Relaxed point defects in Mn2Si12Co5 (P4/mmm)

Each is one defect in a periodic cell, named by the atoms that it adds and removes. Nearby atoms may have rearranged, and its site needn't be the most stable one. Unless it was free, the lattice is the bulk crystal's, which may come from another functional.

One Mn vacancy (Co50Mn19Si120, net moment 3.8 μB), relaxed in r2SCAN:
189
Lattice="-3.7447 7.4893 0 7.4893 3.7447 0 0 0 -33.5918" pbc="T T T"
Si 0.057 1.874 -31.904
Si 3.688 1.871 -31.904
Si 1.874 3.688 -31.904
Si 5.617 3.745 -31.868
Si -1.876 3.752 -31.864
Si 0 5.617 -31.868
Si 3.752 5.621 -31.864
Si -1.874 7.546 -31.904
Si 1.876 7.482 -31.864
Si 3.737 9.358 -31.864
Co 1.872 1.872 -30.56
Co -1.876 5.633 -30.62
Co 1.876 5.601 -30.62
Co 5.633 5.62 -30.62
Co 1.856 9.358 -30.62
Si -0.003 1.873 -29.219
Si 1.873 3.748 -29.219
Si 5.617 3.745 -29.224
Si -1.87 3.753 -29.226
Si 0 5.617 -29.224
Si 3.753 5.615 -29.226
Si -1.873 7.486 -29.219
Si 1.87 7.481 -29.226
Si 0.003 9.361 -29.219
Si 3.737 9.364 -29.226
Co -0.004 3.75 -27.91
Co 3.75 3.749 -27.91
Co 0.004 7.484 -27.91
Co 3.745 7.489 -27.921
Co 3.74 11.229 -27.91
Si 0 1.873 -26.557
Si 3.745 1.872 -26.557
Si 1.873 3.745 -26.557
Si 3.746 5.62 -26.553
Si -1.873 7.489 -26.557
Si 1.876 7.488 -26.553
Si 5.614 7.491 -26.553
Si 3.743 9.358 -26.553
Si 5.617 3.745 -26.549
Si 0 5.617 -26.549
Co 1.872 1.872 -25.222
Co -1.874 5.618 -25.219
Co 1.874 5.616 -25.219
Co 5.618 5.619 -25.219
Co 1.871 9.36 -25.219
Si 0.001 1.873 -23.884
Si 3.744 1.872 -23.884
Si -1.872 3.745 -23.884
Si 1.873 3.744 -23.884
Si 5.617 3.745 -23.885
Si 0 5.617 -23.885
Si 3.745 5.617 -23.884
Si -1.873 7.49 -23.884
Si 1.872 7.489 -23.884
Si 3.744 9.362 -23.884
Co 0 0.001 -22.524
Co 0.001 3.745 -22.524
Co 3.745 3.744 -22.524
Co -0.001 7.489 -22.524
Co 3.745 7.489 -22.524
Si 0 1.873 -21.217
Si 3.745 1.872 -21.217
Si -1.872 3.744 -21.217
Si 1.873 3.745 -21.217
Si 5.617 3.745 -21.217
Si 0 5.617 -21.217
Si 3.744 5.617 -21.217
Si -1.873 7.489 -21.217
Si 1.872 7.49 -21.217
Si 3.745 9.362 -21.217
Co 1.872 1.872 -19.824
Co -1.872 5.617 -19.824
Co 1.872 5.617 -19.824
Co 5.617 5.617 -19.824
Co 1.873 9.362 -19.824
Si 0 1.872 -18.553
Si 3.745 1.872 -18.553
Si -1.873 3.745 -18.552
Si 1.872 3.745 -18.553
Si 5.617 3.745 -18.552
Si 0 5.617 -18.552
Si 3.745 5.617 -18.552
Si -1.872 7.489 -18.553
Si 1.873 7.489 -18.552
Si 3.745 9.361 -18.552
Mn -0.001 0 -16.796
Mn 1.872 1.872 -16.796
Mn 0 3.745 -16.796
Mn 3.745 3.745 -16.796
Mn -1.873 5.617 -16.796
Mn 1.873 5.617 -16.796
Mn 5.617 5.617 -16.796
Mn 0 7.489 -16.796
Mn 3.745 7.489 -16.796
Mn 1.872 9.361 -16.796
Si 0 1.872 -15.039
Si 3.745 1.872 -15.039
Si -1.873 3.745 -15.039
Si 1.872 3.745 -15.039
Si 5.617 3.745 -15.039
Si 0 5.617 -15.039
Si 3.745 5.617 -15.039
Si -1.872 7.489 -15.039
Si 1.873 7.489 -15.039
Si 3.745 9.361 -15.039
Co 1.872 1.872 -13.768
Co -1.872 5.617 -13.768
Co 1.872 5.617 -13.768
Co 5.617 5.617 -13.768
Co 1.873 9.362 -13.768
Si 0 1.873 -12.375
Si 3.745 1.872 -12.375
Si -1.872 3.744 -12.374
Si 1.873 3.745 -12.375
Si 5.617 3.745 -12.375
Si 0 5.617 -12.375
Si 3.744 5.617 -12.374
Si -1.873 7.489 -12.375
Si 1.872 7.49 -12.374
Si 3.745 9.362 -12.374
Co 0 0.001 -11.068
Co 0.001 3.745 -11.068
Co 3.745 3.744 -11.068
Co -0.001 7.489 -11.068
Co 3.745 7.489 -11.068
Si 0.001 1.873 -9.707
Si 3.744 1.872 -9.707
Si -1.872 3.745 -9.708
Si 1.873 3.744 -9.707
Si 5.617 3.745 -9.707
Si 0 5.617 -9.707
Si 3.745 5.617 -9.708
Si -1.873 7.49 -9.707
Si 1.872 7.489 -9.708
Si 3.744 9.362 -9.708
Co 1.872 1.872 -8.37
Co -1.874 5.618 -8.373
Co 1.874 5.616 -8.373
Co 5.618 5.619 -8.373
Co 1.871 9.36 -8.373
Si 0 1.873 -7.035
Si 3.745 1.872 -7.035
Si 1.873 3.745 -7.035
Si 5.617 3.745 -7.043
Si 0 5.617 -7.043
Si 3.746 5.62 -7.039
Si -1.873 7.489 -7.035
Si 1.876 7.488 -7.039
Si 5.614 7.491 -7.039
Si 3.743 9.358 -7.039
Co -0.004 3.75 -5.682
Co 3.75 3.749 -5.682
Co 0.004 7.484 -5.682
Co 3.745 7.489 -5.671
Co 3.74 11.229 -5.682
Si -0.003 1.873 -4.373
Si 1.873 3.748 -4.373
Si 5.617 3.745 -4.368
Si -1.87 3.753 -4.366
Si 0 5.617 -4.368
Si 3.753 5.615 -4.366
Si -1.873 7.486 -4.373
Si 1.87 7.481 -4.366
Si 0.003 9.361 -4.373
Si 3.737 9.364 -4.366
Co 1.872 1.872 -3.032
Co -1.876 5.633 -2.971
Co 1.876 5.601 -2.971
Co 5.633 5.62 -2.971
Co 1.856 9.358 -2.971
Si 0.057 1.874 -1.688
Si 3.688 1.871 -1.688
Si 1.874 3.688 -1.688
Si 5.617 3.745 -1.724
Si -1.876 3.752 -1.728
Si 0 5.617 -1.724
Si 3.752 5.621 -1.728
Si -1.874 7.546 -1.688
Si 1.876 7.482 -1.728
Si 3.737 9.358 -1.728
Mn 3.765 3.745 0
Mn 7.469 3.745 0
Mn 0 3.765 0
Mn 1.895 5.578 0
Mn 5.656 5.639 0
Mn -1.895 5.656 0
Mn 0 7.469 0
Mn 3.745 7.489 0
Mn 1.834 9.339 0
